Relaxed surfaces of Hf4C3 (Pm-3m)

Miller indices refer to the conventional cell with roughly a = 4.6 Å. A slab's termination, or an adsorbate's site, needn't be the most stable one. Unless it was free, the lattice is the bulk crystal's, which may come from another functional.

A (311) slab with CHf20 beyond the crystal's formula (40 C and 72 Hf atoms), relaxed in r2SCAN:
112
Lattice="6.5356 0 0 0 21.6761 0 0 0 30.3273" pbc="T T F"
Hf 1.664 21.133 7.694
Hf 4.871 21.133 7.694
Hf 3.268 1.74 8.783
Hf 0 1.777 8.967
Hf 1.644 18.32 9.037
Hf 4.892 18.32 9.037
C 1.639 0.498 9.62
C 4.897 0.498 9.62
Hf 1.584 4.419 10.331
Hf 4.951 4.419 10.331
Hf 0 20.628 10.297
Hf 1.638 15.355 10.442
Hf 4.897 15.355 10.442
Hf 3.268 20.715 10.42
C 0 2.985 10.879
C 1.639 19.18 11.01
C 4.897 19.18 11.01
Hf 0 6.773 11.598
Hf 1.644 1.483 11.685
Hf 4.892 1.483 11.685
Hf 3.268 17.712 11.675
Hf 3.268 6.863 11.777
Hf 1.582 12.327 11.835
Hf 4.953 12.327 11.835
Hf 0 17.768 11.806
C 1.634 5.448 12.287
C 4.901 5.448 12.287
C 0 10.874 12.327
C 1.63 16.227 12.372
C 4.906 16.227 12.372
C 3.268 21.67 12.39
Hf 0 3.933 13.09
Hf 3.268 3.936 13.075
Hf 1.614 9.44 13.098
Hf 4.922 9.44 13.098
Hf 0 14.753 13.1
Hf 1.631 20.203 13.1
Hf 4.905 20.203 13.1
Hf 3.268 14.802 13.194
C 3.268 7.918 13.667
C 1.631 2.468 13.752
C 4.904 2.468 13.752
C 1.641 13.292 13.785
C 4.894 13.292 13.785
C 0 18.693 13.773
Hf 1.628 6.439 14.432
Hf 4.908 6.439 14.432
Hf 0 0.991 14.459
Hf 3.268 0.991 14.46
Hf 3.268 11.829 14.481
Hf 1.641 17.23 14.508
Hf 4.895 17.23 14.508
Hf 0 11.844 14.55
C 0 4.947 15.144
C 1.634 10.345 15.164
C 4.902 10.345 15.164
C 3.268 15.744 15.183
C 1.634 21.183 15.164
C 4.902 21.183 15.164
Hf 1.627 3.461 15.82
Hf 4.909 3.461 15.82
Hf 3.268 8.847 15.777
Hf 0 8.862 15.846
Hf 1.64 14.252 15.895
Hf 4.895 14.252 15.895
Hf 0 19.7 15.868
Hf 3.268 19.7 15.868
C 1.626 7.398 16.542
C 4.909 7.398 16.542
C 3.268 1.998 16.554
C 1.637 18.222 16.576
C 4.899 18.222 16.576
C 0 12.773 16.661
Hf 0 5.889 17.133
Hf 1.637 0.488 17.227
Hf 4.899 0.488 17.227
Hf 3.268 5.938 17.227
Hf 1.654 11.251 17.23
Hf 4.882 11.251 17.23
Hf 3.268 16.758 17.238
Hf 0 16.755 17.252
C 0 20.697 17.938
C 1.638 4.464 17.955
C 4.897 4.464 17.955
C 3.268 9.817 18
C 1.633 15.243 18.041
C 4.902 15.243 18.041
Hf 3.268 2.923 18.522
Hf 1.686 8.364 18.492
Hf 4.85 8.364 18.492
Hf 0 13.828 18.551
Hf 1.624 19.208 18.643
Hf 4.911 19.208 18.643
Hf 0 2.979 18.652
Hf 3.268 13.918 18.729
C 1.629 1.511 19.318
C 4.907 1.511 19.318
C 3.268 17.706 19.448
Hf 1.63 5.336 19.885
Hf 4.906 5.336 19.885
Hf 0 21.652 19.907
Hf 3.268 0.063 20.03
Hf 1.683 16.272 19.996
Hf 4.852 16.272 19.996
C 1.629 20.193 20.707
C 4.907 20.193 20.707
Hf 1.624 2.371 21.29
Hf 4.911 2.371 21.29
Hf 3.268 18.914 21.36
Hf 0 18.951 21.545
Hf 1.604 21.234 22.634
Hf 4.932 21.234 22.634

A (311) slab with C2Hf8 beyond the crystal's formula (20 C and 32 Hf atoms), relaxed in r2SCAN:
52
Lattice="6.5356 0 0 3.2678 10.8381 0 0 0 26.1471" pbc="T T F"
Hf 5.006 10.321 7.646
Hf 8.066 10.321 7.646
C 6.536 8.805 8.168
Hf 3.268 1.799 8.778
Hf 6.536 1.887 9.016
Hf 4.896 7.436 9.03
Hf 8.175 7.436 9.03
C 3.268 5.905 9.504
C 1.63 0.514 9.565
C 4.906 0.514 9.565
Hf 1.654 4.507 10.328
Hf 4.882 4.507 10.328
Hf 3.268 9.834 10.315
Hf 6.536 9.863 10.368
C 6.536 2.997 10.877
C 4.902 8.361 10.987
C 8.169 8.361 10.987
Hf 1.649 1.517 11.67
Hf 4.887 1.517 11.67
Hf 6.536 6.905 11.723
Hf 3.268 6.916 11.752
C 3.268 0.016 12.379
C 1.637 5.408 12.366
C 4.899 5.408 12.366
Hf 3.268 3.941 13.074
Hf 6.536 3.941 13.074
Hf 4.902 9.36 13.074
Hf 8.169 9.36 13.074
C 1.637 2.475 13.782
C 4.899 2.475 13.782
C 3.268 7.866 13.768
Hf 3.268 0.966 14.395
Hf 6.536 0.977 14.425
Hf 4.887 6.366 14.477
Hf 8.184 6.366 14.477
C 4.902 10.359 15.16
C 8.17 10.359 15.16
C 6.536 4.885 15.27
Hf 1.654 3.376 15.819
Hf 4.882 3.376 15.819
Hf 3.268 8.857 15.779
Hf 6.536 8.886 15.832
C 3.268 1.977 16.643
C 4.906 7.368 16.582
C 8.165 7.368 16.582
Hf 1.639 0.446 17.117
Hf 4.896 0.446 17.117
Hf 6.536 5.995 17.131
Hf 3.268 6.083 17.369
C 3.268 9.915 17.979
Hf 4.798 8.399 18.501
Hf 8.273 8.399 18.501

A (311) slab with CHf12 beyond the crystal's formula (19 C and 36 Hf atoms), relaxed in r2SCAN:
55
Lattice="6.5356 0 0 3.2678 10.8381 0 0 0 27.5405" pbc="T T F"
Hf 4.93 10.308 7.686
Hf 8.141 10.308 7.686
Hf 3.268 1.766 8.777
Hf 6.536 1.826 8.967
Hf 4.912 7.497 9.016
Hf 8.16 7.497 9.016
C 1.633 0.526 9.596
C 4.902 0.526 9.596
Hf 3.268 9.816 10.303
Hf 1.623 4.449 10.366
Hf 4.913 4.449 10.366
Hf 6.536 9.889 10.41
C 6.536 3.016 10.865
C 4.909 8.362 10.994
C 8.163 8.362 10.994
Hf 1.646 1.5 11.679
Hf 4.89 1.5 11.679
Hf 6.536 6.9 11.674
Hf 3.268 6.938 11.767
C 1.64 5.394 12.334
C 4.896 5.394 12.334
C 3.268 0.014 12.394
Hf 3.268 3.943 13.107
Hf 6.536 3.936 13.108
Hf 4.903 9.369 13.079
Hf 8.169 9.369 13.079
C 1.634 2.463 13.77
C 4.902 2.463 13.77
C 3.268 7.882 13.77
Hf 3.268 0.99 14.433
Hf 6.536 0.983 14.434
Hf 4.903 6.395 14.462
Hf 8.169 6.395 14.462
C 6.536 4.912 15.146
C 4.896 10.37 15.207
C 8.175 10.37 15.207
Hf 3.268 8.827 15.773
Hf 1.622 3.426 15.862
Hf 4.914 3.426 15.862
Hf 6.536 8.864 15.867
C 4.909 7.403 16.546
C 8.163 7.403 16.546
C 3.268 1.911 16.676
Hf 6.536 5.875 17.13
Hf 1.645 0.477 17.174
Hf 4.89 0.477 17.174
Hf 3.268 5.949 17.237
C 1.634 4.4 17.944
C 4.901 4.4 17.944
Hf 4.912 8.267 18.524
Hf 8.16 8.267 18.524
Hf 3.268 3.101 18.573
Hf 6.536 3.161 18.764
Hf 4.93 5.456 19.855
Hf 8.141 5.456 19.855

A (311) slab with C2Hf12 beyond the crystal's formula (44 C and 68 Hf atoms), relaxed in r2SCAN:
112
Lattice="6.5356 0 0 0 21.6761 0 0 0 27.5405" pbc="T T F"
Hf 1.733 21.128 7.669
Hf 4.803 21.128 7.669
C 3.268 19.632 8.192
Hf 3.268 1.776 8.78
Hf 0 1.858 9.024
Hf 1.74 7.357 9.006
Hf 4.796 7.357 9.006
Hf 0 12.682 8.957
Hf 3.268 12.793 9.066
Hf 1.628 18.261 9.059
Hf 4.908 18.261 9.059
C 3.268 5.898 9.542
C 1.619 11.388 9.503
C 4.917 11.388 9.503
C 0 16.752 9.543
C 1.63 0.5 9.581
C 4.906 0.5 9.581
Hf 3.268 9.83 10.133
Hf 1.651 4.466 10.34
Hf 4.885 4.466 10.34
Hf 0 9.902 10.337
Hf 1.624 15.353 10.328
Hf 4.912 15.353 10.328
Hf 0 20.657 10.345
Hf 3.268 20.689 10.398
C 0 2.97 10.884
C 1.64 8.389 10.878
C 4.895 8.389 10.878
C 3.268 13.807 10.933
C 1.636 19.197 11.023
C 4.9 19.197 11.023
Hf 0 6.913 11.648
Hf 1.664 1.502 11.693
Hf 4.872 1.502 11.693
Hf 3.268 6.921 11.727
Hf 1.633 12.341 11.707
Hf 4.903 12.341 11.707
Hf 3.268 17.747 11.748
Hf 0 17.747 11.779
C 1.637 5.409 12.328
C 4.898 5.409 12.328
C 0 10.829 12.318
C 3.268 0.005 12.406
C 1.63 16.242 12.379
C 4.906 16.242 12.379
Hf 1.644 9.384 13.035
Hf 4.892 9.384 13.035
Hf 0 3.939 13.075
Hf 3.268 3.948 13.111
Hf 0 14.771 13.104
Hf 3.268 14.78 13.081
Hf 1.64 20.198 13.109
Hf 4.895 20.198 13.109
C 3.268 7.897 13.729
C 1.634 2.463 13.77
C 4.902 2.463 13.77
C 1.634 13.301 13.77
C 4.902 13.301 13.77
C 0 18.705 13.811
Hf 0 0.979 14.43
Hf 1.628 6.405 14.431
Hf 4.908 6.405 14.431
Hf 3.268 11.831 14.436
Hf 3.268 0.987 14.465
Hf 0 11.823 14.459
Hf 1.624 17.219 14.506
Hf 4.912 17.219 14.506
C 0 4.921 15.135
C 1.638 10.361 15.161
C 4.897 10.361 15.161
C 3.268 15.773 15.223
C 1.631 21.194 15.212
C 4.905 21.194 15.212
Hf 1.604 3.425 15.847
Hf 4.932 3.425 15.847
Hf 0 8.855 15.792
Hf 3.268 8.855 15.762
Hf 1.635 14.261 15.834
Hf 4.901 14.261 15.834
Hf 0 19.682 15.813
Hf 3.268 19.689 15.892
C 1.632 7.405 16.518
C 4.904 7.405 16.518
C 0 12.795 16.608
C 3.268 1.956 16.657
C 1.628 18.214 16.662
C 4.908 18.214 16.662
Hf 0 5.913 17.143
Hf 1.617 0.46 17.2
Hf 4.918 0.46 17.2
Hf 3.268 5.945 17.196
Hf 1.644 11.249 17.213
Hf 4.892 11.249 17.213
Hf 3.268 16.701 17.204
Hf 0 16.772 17.408
C 1.638 4.426 17.959
C 4.898 4.426 17.959
C 3.268 9.85 17.997
C 1.649 15.214 18.038
C 4.887 15.214 18.038
C 0 20.705 17.998
Hf 3.268 3.068 18.517
Hf 1.64 8.342 18.481
Hf 4.896 8.342 18.481
Hf 0 13.81 18.475
Hf 1.528 19.245 18.535
Hf 5.008 19.245 18.535
Hf 3.268 13.921 18.584
Hf 0 3.15 18.76
C 0 6.971 19.349
Hf 1.535 5.474 19.871
Hf 5.001 5.474 19.871

A (311) slab with CHf12 beyond the crystal's formula (40 C and 64 Hf atoms), relaxed in r2SCAN:
104
Lattice="6.5356 0 0 0 21.6761 0 0 0 28.9339" pbc="T T F"
Hf 1.74 21.056 7.676
Hf 4.795 21.056 7.676
C 3.268 19.552 8.23
Hf 3.268 1.741 8.809
Hf 0 1.769 8.987
Hf 1.624 18.205 9.114
Hf 4.911 18.205 9.114
C 1.635 0.439 9.581
C 4.9 0.439 9.581
C 0 16.655 9.585
Hf 1.578 4.375 10.27
Hf 4.958 4.375 10.27
Hf 0 20.602 10.339
Hf 3.268 20.641 10.414
Hf 1.646 15.335 10.504
Hf 4.89 15.335 10.504
C 0 2.932 10.867
C 3.268 13.784 10.928
C 1.633 19.163 11.062
C 4.903 19.163 11.062
Hf 0 6.726 11.513
Hf 1.656 1.448 11.682
Hf 4.879 1.448 11.682
Hf 3.268 6.832 11.708
Hf 1.649 12.428 11.821
Hf 4.886 12.428 11.821
Hf 3.268 17.727 11.829
Hf 0 17.745 11.856
C 1.641 5.419 12.23
C 4.895 5.419 12.23
C 0 10.906 12.276
C 3.268 21.649 12.404
C 1.631 16.255 12.482
C 4.904 16.255 12.482
Hf 0 3.905 13.045
Hf 3.268 3.918 13.038
Hf 1.612 9.45 13.004
Hf 4.923 9.45 13.004
Hf 1.626 20.196 13.14
Hf 4.909 20.196 13.14
Hf 0 14.788 13.179
Hf 3.268 14.818 13.242
C 3.268 7.912 13.582
C 1.629 2.454 13.726
C 4.907 2.454 13.726
C 1.631 13.322 13.846
C 4.905 13.322 13.846
C 0 18.707 13.863
Hf 1.618 6.431 14.353
Hf 4.918 6.431 14.353
Hf 0 0.985 14.467
Hf 3.268 0.985 14.467
Hf 0 11.823 14.467
Hf 3.268 11.823 14.467
Hf 1.618 17.215 14.58
Hf 4.918 17.215 14.58
C 0 4.94 15.071
C 1.631 10.325 15.088
C 4.905 10.325 15.088
C 1.629 21.193 15.208
C 4.907 21.193 15.208
C 3.268 15.735 15.352
Hf 3.268 8.828 15.692
Hf 1.626 3.45 15.794
Hf 4.909 3.45 15.794
Hf 0 8.859 15.755
Hf 1.612 14.197 15.93
Hf 4.923 14.197 15.93
Hf 0 19.742 15.889
Hf 3.268 19.728 15.896
C 3.268 1.997 16.53
C 1.631 7.391 16.452
C 4.904 7.391 16.452
C 0 12.741 16.658
C 1.641 18.228 16.704
C 4.895 18.228 16.704
Hf 0 5.902 17.078
Hf 3.268 5.919 17.105
Hf 1.649 11.219 17.113
Hf 4.886 11.219 17.113
Hf 3.268 16.815 17.226
Hf 1.656 0.522 17.252
Hf 4.879 0.522 17.252
Hf 0 16.92 17.421
C 1.633 4.484 17.872
C 4.903 4.484 17.872
C 3.268 9.863 18.006
C 0 20.715 18.067
Hf 1.646 8.312 18.43
Hf 4.89 8.312 18.43
Hf 3.268 3.005 18.52
Hf 0 3.044 18.595
Hf 1.578 19.271 18.664
Hf 4.958 19.271 18.664
C 0 6.992 19.349
C 1.635 1.532 19.353
C 4.9 1.532 19.353
Hf 1.624 5.441 19.82
Hf 4.911 5.441 19.82
Hf 0 0.202 19.947
Hf 3.268 0.229 20.125
C 3.268 4.095 20.704
Hf 1.74 2.59 21.258
Hf 4.795 2.59 21.258

A (311) slab with Hf8 beyond the crystal's formula (42 C and 64 Hf atoms), relaxed in r2SCAN:
106
Lattice="6.5356 0 0 0 21.6761 0 0 0 26.1471" pbc="T T F"
Hf 3.268 15.63 7.626
Hf 0 15.69 7.691
Hf 1.727 21.154 7.661
Hf 4.808 21.154 7.661
C 1.643 14.305 8.132
C 4.892 14.305 8.132
C 3.268 19.691 8.207
Hf 3.268 1.805 8.821
Hf 0 12.744 8.835
Hf 0 1.88 9.027
Hf 1.741 7.352 9.017
Hf 4.795 7.352 9.017
Hf 3.268 12.836 9.007
Hf 1.637 18.283 8.969
Hf 4.898 18.283 8.969
C 3.268 5.901 9.543
C 1.621 11.366 9.524
C 4.914 11.366 9.524
C 1.632 0.509 9.58
C 4.903 0.509 9.58
C 0 16.743 9.561
Hf 3.268 9.862 10.118
Hf 1.642 4.468 10.347
Hf 4.894 4.468 10.347
Hf 0 9.938 10.305
Hf 1.629 15.286 10.331
Hf 4.907 15.286 10.331
Hf 0 20.669 10.346
Hf 3.268 20.691 10.391
C 0 2.964 10.912
C 1.641 8.386 10.877
C 4.894 8.386 10.877
C 3.268 13.777 10.957
C 1.635 19.195 10.996
C 4.9 19.195 10.996
Hf 1.645 1.496 11.699
Hf 4.891 1.496 11.699
Hf 0 6.908 11.664
Hf 3.268 6.918 11.736
Hf 1.633 12.329 11.691
Hf 4.903 12.329 11.691
Hf 0 17.731 11.707
Hf 3.268 17.732 11.725
C 1.637 5.413 12.346
C 4.899 5.413 12.346
C 0 10.828 12.303
C 1.636 16.26 12.393
C 4.899 16.26 12.393
C 3.268 21.669 12.417
Hf 1.64 9.367 13.04
Hf 4.895 9.367 13.04
Hf 0 3.941 13.074
Hf 3.268 3.941 13.074
Hf 0 14.779 13.074
Hf 3.268 14.779 13.074
Hf 1.64 20.192 13.107
Hf 4.895 20.192 13.107
C 3.268 7.889 13.73
C 1.637 2.469 13.801
C 4.899 2.469 13.801
C 1.636 13.298 13.754
C 4.899 13.298 13.754
C 0 18.731 13.844
Hf 3.268 0.965 14.411
Hf 1.645 6.386 14.448
Hf 4.891 6.386 14.448
Hf 0 11.827 14.44
Hf 3.268 11.826 14.422
Hf 0 0.974 14.483
Hf 1.633 17.23 14.456
Hf 4.903 17.23 14.456
C 0 4.918 15.235
C 1.635 10.364 15.151
C 4.9 10.364 15.151
C 3.268 15.781 15.191
C 1.641 21.172 15.27
C 4.894 21.172 15.27
Hf 1.642 3.414 15.8
Hf 4.894 3.414 15.8
Hf 0 8.889 15.801
Hf 3.268 8.868 15.756
Hf 1.629 14.273 15.816
Hf 4.907 14.273 15.816
Hf 0 19.62 15.842
Hf 3.268 19.696 16.029
C 3.268 1.981 16.604
C 1.632 7.374 16.567
C 4.903 7.374 16.567
C 0 12.815 16.587
C 1.621 18.192 16.623
C 4.914 18.192 16.623
Hf 1.741 0.53 17.13
Hf 4.795 0.53 17.13
Hf 0 6.002 17.12
Hf 3.268 16.723 17.14
Hf 1.637 11.275 17.178
Hf 4.898 11.275 17.178
Hf 3.268 6.077 17.326
Hf 0 16.815 17.312
C 3.268 9.867 17.94
C 1.643 15.253 18.015
C 4.892 15.253 18.015
Hf 1.727 8.405 18.486
Hf 4.808 8.405 18.486
Hf 0 13.868 18.456
Hf 3.268 13.928 18.521

A (311) slab with C2Hf12 beyond the crystal's formula (44 C and 68 Hf atoms), relaxed in r2SCAN:
112
Lattice="6.5356 0 0 0 21.6761 0 0 0 27.5405" pbc="T T F"
Hf 1.525 16.164 7.666
Hf 5.011 16.164 7.666
Hf 0 21.546 7.658
Hf 3.268 21.579 7.688
C 1.647 20.199 8.136
C 4.889 20.199 8.136
C 0 14.68 8.211
Hf 0 18.632 8.78
Hf 1.533 2.457 8.898
Hf 5.002 2.457 8.898
Hf 3.268 18.729 8.969
Hf 1.653 13.314 9.09
Hf 4.882 13.314 9.09
C 0 0.948 9.538
C 3.268 11.769 9.54
C 1.627 17.213 9.528
C 4.909 17.213 9.528
Hf 0 4.798 10.167
Hf 3.268 15.75 10.316
Hf 1.623 21.155 10.327
Hf 4.912 21.155 10.327
Hf 3.268 4.883 10.375
Hf 1.629 10.419 10.443
Hf 4.906 10.419 10.443
Hf 0 15.764 10.409
C 1.642 3.466 10.875
C 4.893 3.466 10.875
C 0 8.887 10.888
C 3.268 19.655 10.945
C 1.634 14.272 11.03
C 4.902 14.272 11.03
Hf 3.268 1.942 11.639
Hf 0 1.953 11.667
Hf 1.602 7.48 11.688
Hf 4.934 7.48 11.688
Hf 1.622 18.222 11.694
Hf 4.914 18.222 11.694
Hf 0 12.809 11.78
Hf 3.268 12.836 11.812
C 1.64 0.487 12.348
C 4.895 0.487 12.348
C 3.268 5.949 12.257
C 1.639 11.332 12.427
C 4.897 11.332 12.427
C 0 16.746 12.392
Hf 1.618 4.46 13.009
Hf 4.917 4.46 13.009
Hf 3.268 9.86 13.103
Hf 1.64 15.271 13.132
Hf 4.895 15.271 13.132
Hf 0 20.696 13.078
Hf 3.268 20.683 13.073
Hf 0 9.885 13.17
C 0 2.966 13.715
C 1.634 8.375 13.77
C 4.902 8.375 13.77
C 3.268 13.784 13.826
C 1.634 19.213 13.77
C 4.902 19.213 13.77
Hf 1.628 1.478 14.409
Hf 4.908 1.478 14.409
Hf 0 6.89 14.438
Hf 3.268 6.865 14.37
Hf 1.649 12.29 14.531
Hf 4.886 12.29 14.531
Hf 0 17.743 14.468
Hf 3.268 17.73 14.463
C 3.268 0.004 15.149
C 1.629 5.418 15.113
C 4.907 5.418 15.113
C 1.627 16.263 15.193
C 4.908 16.263 15.193
C 0 10.8 15.284
Hf 0 3.913 15.728
Hf 3.268 3.941 15.76
Hf 1.646 20.204 15.846
Hf 4.889 20.204 15.846
Hf 1.666 9.269 15.852
Hf 4.87 9.269 15.852
Hf 0 14.807 15.902
Hf 3.268 14.797 15.874
C 1.634 2.477 16.511
C 4.901 2.477 16.511
C 0 18.771 16.595
C 3.268 7.862 16.652
C 1.625 13.284 16.666
C 4.91 13.284 16.666
Hf 3.268 0.986 17.131
Hf 1.638 6.331 17.098
Hf 4.897 6.331 17.098
Hf 0 0.999 17.225
Hf 0 11.867 17.166
Hf 1.645 17.271 17.214
Hf 4.891 17.271 17.214
Hf 3.268 11.952 17.373
C 0 4.98 18.001
C 3.268 15.801 18.002
C 1.641 21.213 18.012
C 4.895 21.213 18.012
Hf 1.615 3.436 18.451
Hf 4.921 3.436 18.451
Hf 1.734 14.293 18.642
Hf 4.801 14.293 18.642
Hf 0 19.697 18.572
Hf 3.268 19.794 18.76
C 3.268 2.07 19.33
C 1.621 18.227 19.404
C 4.915 18.227 19.404
Hf 1.743 0.586 19.874
Hf 4.793 0.586 19.874
Hf 0 16.846 19.852
Hf 3.268 16.88 19.883

A (311) slab with Hf4 beyond the crystal's formula (21 C and 32 Hf atoms), relaxed in r2SCAN:
53
Lattice="6.5356 0 0 3.2678 10.8381 0 0 0 24.7538" pbc="T T F"
Hf 1.744 5.384 7.637
Hf 4.792 5.384 7.637
Hf 6.536 10.692 7.569
Hf 3.268 10.796 7.675
C 4.915 9.404 8.129
C 8.156 9.404 8.129
C 3.268 3.94 8.177
Hf 3.268 7.846 8.776
Hf 1.637 2.513 8.953
Hf 4.899 2.513 8.953
Hf 6.536 7.921 8.975
C 6.536 0.983 9.542
C 4.897 6.415 9.513
C 8.174 6.415 9.513
Hf 6.536 4.941 10.289
Hf 4.904 10.362 10.326
Hf 8.167 10.362 10.326
Hf 3.268 4.942 10.363
C 6.536 8.849 10.948
C 1.637 3.441 10.968
C 4.899 3.441 10.968
Hf 3.268 1.968 11.711
Hf 6.536 1.977 11.685
Hf 4.897 7.392 11.676
Hf 8.174 7.392 11.676
C 1.634 0.493 12.377
C 4.902 0.493 12.377
C 3.268 5.912 12.377
Hf 3.268 9.856 13.043
Hf 1.638 4.431 13.078
Hf 4.897 4.431 13.078
Hf 6.536 9.846 13.069
C 6.536 2.974 13.806
C 4.899 8.382 13.786
C 8.172 8.382 13.786
Hf 1.632 1.462 14.428
Hf 4.904 1.462 14.428
Hf 3.268 6.881 14.391
Hf 6.536 6.882 14.464
C 3.268 0.003 15.211
C 1.639 5.408 15.241
C 4.897 5.408 15.241
Hf 6.536 3.902 15.779
Hf 4.899 9.31 15.801
Hf 8.172 9.31 15.801
Hf 3.268 3.978 15.978
C 1.621 2.42 16.624
C 4.915 2.42 16.624
C 3.268 7.883 16.577
Hf 3.268 1.028 17.079
Hf 4.792 6.44 17.117
Hf 8.28 6.44 17.117
Hf 6.536 1.131 17.184

A (311) slab with Hf12 beyond the crystal's formula (42 C and 68 Hf atoms), relaxed in r2SCAN:
110
Lattice="6.5356 0 0 0 21.6761 0 0 0 26.1471" pbc="T T F"
Hf 0 4.784 7.583
Hf 1.537 10.327 7.63
Hf 4.998 10.327 7.63
Hf 3.268 4.873 7.671
Hf 1.658 21.15 7.688
Hf 4.878 21.15 7.688
C 1.621 3.483 8.122
C 4.914 3.483 8.122
C 0 8.855 8.176
Hf 3.268 1.924 8.776
Hf 0 12.657 8.786
Hf 1.627 7.443 8.945
Hf 4.909 7.443 8.945
Hf 0 1.993 8.959
Hf 3.268 12.742 9.006
Hf 1.589 18.238 9.043
Hf 4.947 18.238 9.043
C 1.645 0.493 9.524
C 4.891 0.493 9.524
C 3.268 5.903 9.535
C 1.637 11.36 9.547
C 4.898 11.36 9.547
C 0 16.777 9.551
Hf 1.633 4.445 10.322
Hf 4.902 4.445 10.322
Hf 3.268 9.842 10.307
Hf 1.618 15.341 10.338
Hf 4.918 15.341 10.338
Hf 0 20.681 10.298
Hf 0 9.859 10.352
Hf 3.268 20.727 10.411
C 0 2.946 10.939
C 3.268 13.832 10.884
C 1.63 8.357 10.962
C 4.905 8.357 10.962
C 1.643 19.211 10.99
C 4.893 19.211 10.99
Hf 1.643 1.498 11.682
Hf 4.893 1.498 11.682
Hf 0 6.895 11.72
Hf 3.268 6.891 11.693
Hf 1.619 12.354 11.667
Hf 4.917 12.354 11.667
Hf 3.268 17.745 11.72
Hf 0 17.758 11.756
C 3.268 0.004 12.363
C 1.63 5.417 12.379
C 4.905 5.417 12.379
C 0 10.851 12.366
C 1.632 16.246 12.368
C 4.904 16.246 12.368
Hf 0 3.941 13.074
Hf 3.268 3.941 13.074
Hf 1.629 9.359 13.053
Hf 4.907 9.359 13.053
Hf 0 14.779 13.074
Hf 3.268 14.779 13.074
Hf 1.629 20.199 13.095
Hf 4.907 20.199 13.095
C 1.63 2.465 13.768
C 4.905 2.465 13.768
C 3.268 7.878 13.784
C 1.632 13.313 13.78
C 4.904 13.313 13.78
C 0 18.708 13.781
Hf 0 0.987 14.427
Hf 0 11.801 14.391
Hf 3.268 11.813 14.427
Hf 3.268 0.991 14.454
Hf 1.643 6.385 14.465
Hf 4.893 6.385 14.465
Hf 1.619 17.205 14.48
Hf 4.917 17.205 14.48
C 0 4.936 15.208
C 1.643 10.347 15.157
C 4.893 10.347 15.157
C 1.63 21.201 15.185
C 4.905 21.201 15.185
C 3.268 15.726 15.263
Hf 3.268 8.831 15.737
Hf 1.633 3.437 15.825
Hf 4.902 3.437 15.825
Hf 0 8.877 15.849
Hf 1.618 14.217 15.81
Hf 4.918 14.217 15.81
Hf 0 19.7 15.796
Hf 3.268 19.716 15.84
C 3.268 1.979 16.612
C 1.645 7.389 16.623
C 4.891 7.389 16.623
C 0 12.781 16.597
C 1.637 18.198 16.6
C 4.898 18.198 16.6
Hf 1.589 11.32 17.104
Hf 4.947 11.32 17.104
Hf 3.268 16.816 17.141
Hf 1.627 0.439 17.202
Hf 4.909 0.439 17.202
Hf 0 5.889 17.188
Hf 3.268 5.958 17.372
Hf 0 16.901 17.361
C 1.621 4.399 18.026
C 4.914 4.399 18.026
C 0 20.704 17.972
Hf 3.268 3.01 18.476
Hf 1.658 8.409 18.46
Hf 4.878 8.409 18.46
Hf 1.537 19.231 18.517
Hf 4.998 19.231 18.517
Hf 0 3.098 18.564

A (311) slab with Hf8 beyond the crystal's formula (21 C and 36 Hf atoms), relaxed in r2SCAN:
57
Lattice="6.5356 0 0 3.2678 10.8381 0 0 0 27.5405" pbc="T T F"
Hf 4.924 10.354 7.672
Hf 8.147 10.354 7.672
Hf 3.268 1.744 8.739
Hf 6.536 1.837 8.996
Hf 4.839 7.432 9.031
Hf 8.232 7.432 9.031
C 3.268 5.947 9.538
C 1.633 0.505 9.603
C 4.903 0.505 9.603
Hf 1.661 4.49 10.336
Hf 4.875 4.49 10.336
Hf 3.268 9.826 10.321
Hf 6.536 9.886 10.407
C 6.536 3.001 10.853
C 4.913 8.364 10.992
C 8.158 8.364 10.992
Hf 1.657 1.515 11.678
Hf 4.879 1.515 11.678
Hf 3.268 6.919 11.749
Hf 6.536 6.905 11.692
C 1.637 5.399 12.346
C 4.899 5.399 12.346
C 3.268 0.01 12.386
Hf 3.268 3.944 13.112
Hf 6.536 3.937 13.082
Hf 4.899 9.372 13.086
Hf 8.173 9.372 13.086
C 1.634 2.463 13.77
C 4.902 2.463 13.77
C 3.268 7.882 13.77
Hf 6.536 0.983 14.428
Hf 3.268 0.989 14.459
Hf 4.899 6.393 14.455
Hf 8.173 6.393 14.455
C 6.536 4.917 15.154
C 4.899 10.365 15.195
C 8.172 10.365 15.195
Hf 3.268 8.845 15.792
Hf 6.536 8.859 15.849
Hf 1.611 3.411 15.863
Hf 4.924 3.411 15.863
C 4.913 7.401 16.549
C 8.158 7.401 16.549
C 3.268 1.925 16.687
Hf 6.536 5.879 17.133
Hf 1.607 0.437 17.204
Hf 4.929 0.437 17.204
Hf 3.268 5.938 17.22
C 1.635 4.422 17.938
C 4.9 4.422 17.938
C 3.268 9.818 18.002
Hf 3.268 3.089 18.545
Hf 4.839 8.333 18.51
Hf 8.232 8.333 18.51
Hf 6.536 3.182 18.802
Hf 4.924 5.41 19.869
Hf 8.147 5.41 19.869
